Relaxed surfaces of ZrTa3N6 (P21/m)

Miller indices refer to the conventional cell with roughly a = 8.6 Å, b = 3.1 Å, c = 8.8 Å, beta = 107.9°. A slab's termination, or an adsorbate's site, needn't be the most stable one. Unless it was free, the lattice is the bulk crystal's, which may come from another functional.

A (20-1) slab with O added as an adsorbate (N72OTa36Zr12), relaxed in r2SCAN with the first 60 atoms held:
121
Lattice="6.169 0 0 0 16.9203 0 0 0 26.8388" pbc="T T F"
N 0.771 3.373 6.583
N 3.856 3.373 6.583
N 2.313 9.139 6.594
N 5.398 9.139 6.594
Zr 2.313 1.681 6.699
Zr 5.398 1.681 6.699
N 0.771 6.178 6.768
N 3.856 6.178 6.768
N 0.771 11.961 6.845
N 3.856 11.961 6.845
Ta 2.313 4.888 6.929
Ta 5.398 4.888 6.929
N 0.771 0.302 7.257
N 3.856 0.302 7.257
N 2.313 14.738 7.275
N 5.398 14.738 7.275
Ta 0.771 8.235 7.477
Ta 3.856 8.235 7.477
Ta 2.313 10.969 7.616
Ta 5.398 10.969 7.616
Ta 0.771 13.733 7.925
Ta 3.856 13.733 7.925
Ta 2.313 16.465 8.642
Ta 5.398 16.465 8.642
N 2.313 1.872 8.76
N 5.398 1.872 8.76
N 2.313 4.632 8.841
N 5.398 4.632 8.841
N 0.771 9.866 8.768
N 3.856 9.866 8.768
N 2.313 7.542 8.889
N 5.398 7.542 8.889
N 2.313 12.552 9.059
N 5.398 12.552 9.059
Ta 0.771 3.115 9.218
Ta 3.856 3.115 9.218
N 0.771 15.264 9.412
N 3.856 15.264 9.412
Zr 0.771 6.212 9.805
Zr 3.856 6.212 9.805
Zr 2.313 9.27 10.468
Zr 5.398 9.27 10.468
N 2.313 16.904 10.738
N 5.398 16.904 10.738
Ta 2.313 12.378 11.029
Ta 5.398 12.378 11.029
N 0.771 2.627 11.092
N 3.856 2.627 11.092
N 0.771 10.905 11.117
N 3.856 10.905 11.117
N 0.771 7.794 11.321
N 3.856 7.794 11.321
N 2.313 5.522 11.36
N 5.398 5.522 11.36
N 0.771 13.646 11.504
N 3.856 13.646 11.504
Ta 0.771 15.668 11.495
Ta 3.856 15.668 11.495
Ta 2.313 1.56 12.124
Ta 5.398 1.56 12.124
Ta 0.778 4.485 12.24
Ta 3.849 4.485 12.24
N 2.313 9.322 12.825
N 5.398 9.317 12.832
Ta 2.313 7.299 12.859
Ta 5.398 7.292 12.857
N 0.792 0.549 13.02
N 3.835 0.549 13.02
N 2.313 15.183 13.023
N 5.398 15.191 13.015
N 2.313 12.061 13.219
N 5.398 12.06 13.217
N 2.313 3.325 13.308
N 5.398 3.375 13.271
Ta 0.77 10.586 13.305
Ta 3.856 10.586 13.305
N 0.774 6.052 13.608
N 3.853 6.052 13.608
Zr 0.771 13.695 13.874
Zr 3.855 13.695 13.874
Zr 2.313 16.729 14.583
Zr 5.398 16.766 14.569
N 2.313 7.734 14.916
N 5.398 7.718 14.924
Ta 5.398 3 15.162
Ta 2.313 3.1 15.304
N 0.77 10.436 15.275
N 3.857 10.436 15.275
N 0.78 15.417 15.434
N 3.847 15.417 15.434
N 0.754 1.464 15.471
N 3.873 1.464 15.471
N 2.313 13.115 15.571
N 5.398 13.115 15.562
N 0.728 4.219 15.661
N 3.899 4.219 15.661
Ta 0.767 6.518 15.749
Ta 3.86 6.518 15.749
Ta 2.313 9.24 16.395
Ta 5.398 9.247 16.408
Ta 0.773 11.998 16.719
Ta 3.853 11.998 16.719
N 2.313 5.794 16.88
Ta 2.313 14.733 16.891
Ta 5.398 14.732 16.864
N 0.771 8.258 17.069
N 3.856 8.258 17.069
N 5.398 5.796 17.157
Ta 0.762 1.201 17.382
Ta 3.864 1.201 17.382
N 2.313 2.638 17.512
N 2.313 11.021 17.49
N 5.398 11.02 17.49
N 2.313 16.8 17.502
N 5.398 16.791 17.451
N 5.398 2.685 17.827
N 0.768 13.835 17.75
N 3.859 13.835 17.75
Zr 0.842 4.447 17.89
Zr 3.784 4.447 17.89
O 2.313 4.655 19.238
